Relaxed structures: LaCoBN

In LaCoBN, one B atom in 8 was replaced by C or Al. All runs used one cell of 32 atoms, in which the atoms and the lattice relaxed.

LaCoBN (P4/nmm), relaxed in r2SCAN+SOC:
{"group": "P4/nmm", "origin": 2, "cell": {"a": 3.72, "c": 7.375}, "sites": [["B", "2c", 0.25, 0.25, 0.8667], ["Co", "2a", 0.25, 0.75, 0], ["La", "2c", 0.25, 0.25, 0.3176], ["N", "2c", 0.25, 0.25, 0.6652]]}

LaCoBN (P4/nmm), relaxed in HSE06:
{"group": "P4/nmm", "origin": 2, "cell": {"a": 3.745, "c": 7.188}, "sites": [["B", "2c", 0.25, 0.25, 0.8732], ["Co", "2a", 0.25, 0.75, 0], ["La", "2c", 0.25, 0.25, 0.313], ["N", "2c", 0.25, 0.25, 0.668]]}

LaCoBN (P4/nmm), relaxed in HISS:
{"group": "P4/nmm", "origin": 2, "cell": {"a": 3.757, "c": 7.11}, "sites": [["B", "2c", 0.25, 0.25, 0.8769], ["Co", "2a", 0.25, 0.75, 0], ["La", "2c", 0.25, 0.25, 0.3106], ["N", "2c", 0.25, 0.25, 0.6704]]}

C substituting for B in LaCoBN (P4/nmm), 1 in 8, relaxed in r2SCAN:
{"group": "I4mm", "cell": {"a": 7.425, "c": 14.712}, "sites": [["B", "2a", 0, 0, 0.9338], ["B", "4b", 0, 0.5, 0.4336], ["B", "8c", 0.2499, 0.2499, 0.0664], ["C", "2a", 0, 0, 0.4368], ["Co", "8d", 0, 0.2442, 0.4976], ["Co", "8d", 0, 0.2505, 0], ["La", "2a", 0, 0, 0.1596], ["La", "2a", 0, 0, 0.6592], ["La", "4b", 0, 0.5, 0.1581], ["La", "8c", 0.2489, 0.2489, 0.8412], ["N", "2a", 0, 0, 0.34], ["N", "2a", 0, 0, 0.8323], ["N", "4b", 0, 0.5, 0.3327], ["N", "8c", 0.25, 0.25, 0.1672]]}

C substituting for B in LaCoBN (P4/nmm), 1 in 8, relaxed in PBEsol:
{"group": "I4mm", "cell": {"a": 7.359, "c": 14.623}, "sites": [["B", "2a", 0, 0, 0.9332], ["B", "4b", 0, 0.5, 0.433], ["B", "8c", 0.2498, 0.2498, 0.067], ["C", "2a", 0, 0, 0.436], ["Co", "8d", 0, 0.2443, 0.4975], ["Co", "8d", 0, 0.2504, 0], ["La", "2a", 0, 0, 0.1609], ["La", "2a", 0, 0, 0.6597], ["La", "4b", 0, 0.5, 0.1588], ["La", "8c", 0.2487, 0.2487, 0.8404], ["N", "2a", 0, 0, 0.3393], ["N", "2a", 0, 0, 0.8312], ["N", "4b", 0, 0.5, 0.3316], ["N", "8c", 0.2499, 0.2499, 0.6683]]}

C substituting for B in LaCoBN (P4/nmm), 1 in 8, relaxed in r2SCAN+SOC:
{"group": "I4mm", "cell": {"a": 7.426, "c": 14.703}, "sites": [["B", "2a", 0, 0, 0.9339], ["B", "4b", 0, 0.5, 0.4337], ["B", "8c", 0.2498, 0.2498, 0.0663], ["C", "2a", 0, 0, 0.4369], ["Co", "8d", 0, 0.2441, 0.4976], ["Co", "8d", 0, 0.2503, 0], ["La", "2a", 0, 0, 0.1597], ["La", "2a", 0, 0, 0.6592], ["La", "4b", 0, 0.5, 0.1579], ["La", "8c", 0.2488, 0.2488, 0.8412], ["N", "2a", 0, 0, 0.3401], ["N", "2a", 0, 0, 0.8322], ["N", "4b", 0, 0.5, 0.3327], ["N", "8c", 0.25, 0.25, 0.6673]]}

C substituting for B in LaCoBN (P4/nmm), 1 in 8, relaxed in HSE06:
{"group": "I4mm", "cell": {"a": 7.462, "c": 14.372}, "sites": [["B", "2a", 0, 0, 0.9368], ["B", "4b", 0, 0.5, 0.4366], ["B", "8c", 0.2496, 0.2496, 0.0637], ["C", "2a", 0, 0, 0.4405], ["Co", "8d", 0, 0.2439, 0.4972], ["Co", "8d", 0, 0.2506, 0], ["La", "2a", 0, 0, 0.1575], ["La", "2a", 0, 0, 0.6567], ["La", "4b", 0, 0.5, 0.1559], ["La", "8c", 0.2484, 0.2484, 0.8428], ["N", "2a", 0, 0, 0.3424], ["N", "2a", 0, 0, 0.8336], ["N", "4b", 0, 0.5, 0.3341], ["N", "8c", 0.2499, 0.2499, 0.166]]}

C substituting for B in LaCoBN (P4/nmm), 1 in 8, relaxed in HISS:
{"group": "I4mm", "cell": {"a": 7.477, "c": 14.237}, "sites": [["B", "2a", 0, 0, 0.9384], ["B", "4b", 0, 0.5, 0.4382], ["B", "8c", 0.2494, 0.2494, 0.0622], ["C", "2a", 0, 0, 0.4424], ["Co", "8d", 0, 0.2436, 0.4971], ["Co", "8d", 0, 0.2507, 0], ["La", "2a", 0, 0, 0.1565], ["La", "2a", 0, 0, 0.6558], ["La", "4b", 0, 0.5, 0.1549], ["La", "8c", 0.2484, 0.2484, 0.8436], ["N", "2a", 0, 0, 0.3437], ["N", "2a", 0, 0, 0.8348], ["N", "4b", 0, 0.5, 0.3353], ["N", "8c", 0.2498, 0.2498, 0.1649]]}

Al substituting for B in LaCoBN (P4/nmm), 1 in 8, relaxed in r2SCAN:
{"group": "I4mm", "cell": {"a": 7.481, "c": 15.037}, "sites": [["Al", "2a", 0, 0, 0.4412], ["B", "2a", 0, 0, 0.932], ["B", "4b", 0, 0.5, 0.4285], ["B", "8c", 0.2461, 0.2461, 0.0684], ["Co", "8d", 0, 0.2489, 0.9996], ["Co", "8d", 0, 0.276, 0.5063], ["La", "2a", 0, 0, 0.1562], ["La", "2a", 0, 0, 0.6581], ["La", "4b", 0, 0.5, 0.1626], ["La", "8c", 0.2486, 0.2486, 0.8384], ["N", "2a", 0, 0, 0.3185], ["N", "2a", 0, 0, 0.8325], ["N", "4b", 0, 0.5, 0.3302], ["N", "8c", 0.2499, 0.2499, 0.6671]]}

Al substituting for B in LaCoBN (P4/nmm), 1 in 8, relaxed in PBEsol:
{"group": "I4mm", "cell": {"a": 7.411, "c": 14.967}, "sites": [["Al", "2a", 0, 0, 0.4411], ["B", "2a", 0, 0, 0.9304], ["B", "4b", 0, 0.5, 0.4277], ["B", "8c", 0.246, 0.246, 0.0692], ["Co", "8d", 0, 0.2479, 0.9993], ["Co", "8d", 0, 0.2772, 0.5069], ["La", "2a", 0, 0, 0.1568], ["La", "2a", 0, 0, 0.6586], ["La", "4b", 0, 0.5, 0.163], ["La", "8c", 0.2484, 0.2484, 0.8375], ["N", "2a", 0, 0, 0.3176], ["N", "2a", 0, 0, 0.8306], ["N", "4b", 0, 0.5, 0.3293], ["N", "8c", 0.2496, 0.2496, 0.1682]]}

Al substituting for B in LaCoBN (P4/nmm), 1 in 8, relaxed in r2SCAN+SOC:
{"group": "I4mm", "cell": {"a": 7.482, "c": 15.031}, "sites": [["Al", "2a", 0, 0, 0.4413], ["B", "2a", 0, 0, 0.932], ["B", "4b", 0, 0.5, 0.4286], ["B", "8c", 0.246, 0.246, 0.0683], ["Co", "8d", 0, 0.2489, 0.9996], ["Co", "8d", 0, 0.276, 0.5063], ["La", "2a", 0, 0, 0.1562], ["La", "2a", 0, 0, 0.658], ["La", "4b", 0, 0.5, 0.1626], ["La", "8c", 0.2485, 0.2485, 0.8385], ["N", "2a", 0, 0, 0.3185], ["N", "2a", 0, 0, 0.8325], ["N", "4b", 0, 0.5, 0.3302], ["N", "8c", 0.2499, 0.2499, 0.6671]]}

Al substituting for B in LaCoBN (P4/nmm), 1 in 8, relaxed in HSE06:
{"group": "I4mm", "cell": {"a": 7.544, "c": 14.584}, "sites": [["Al", "2a", 0, 0, 0.4417], ["B", "2a", 0, 0, 0.9366], ["B", "4b", 0, 0.5, 0.4334], ["B", "8c", 0.2477, 0.2477, 0.0639], ["Co", "8d", 0, 0.2502, 0.9995], ["Co", "8d", 0, 0.2694, 0.5064], ["La", "2a", 0, 0, 0.1523], ["La", "2a", 0, 0, 0.6594], ["La", "4b", 0, 0.5, 0.1601], ["La", "8c", 0.2489, 0.2489, 0.8419], ["N", "2a", 0, 0, 0.3168], ["N", "2a", 0, 0, 0.8349], ["N", "4b", 0, 0.5, 0.3318], ["N", "8c", 0.2486, 0.2486, 0.6653]]}

Al substituting for B in LaCoBN (P4/nmm), 1 in 8, relaxed in HISS:
{"group": "I4mm", "cell": {"a": 7.571, "c": 14.409}, "sites": [["Al", "2a", 0, 0, 0.4421], ["B", "2a", 0, 0, 0.9384], ["B", "4b", 0, 0.5, 0.4359], ["B", "8c", 0.2482, 0.2482, 0.0617], ["Co", "8d", 0, 0.25, 0.9995], ["Co", "8d", 0, 0.2669, 0.5065], ["La", "2a", 0, 0, 0.1512], ["La", "2a", 0, 0, 0.6594], ["La", "4b", 0, 0.5, 0.1584], ["La", "8c", 0.2489, 0.2489, 0.8435], ["N", "2a", 0, 0, 0.3169], ["N", "2a", 0, 0, 0.8359], ["N", "4b", 0, 0.5, 0.3335], ["N", "8c", 0.2481, 0.2481, 0.6639]]}
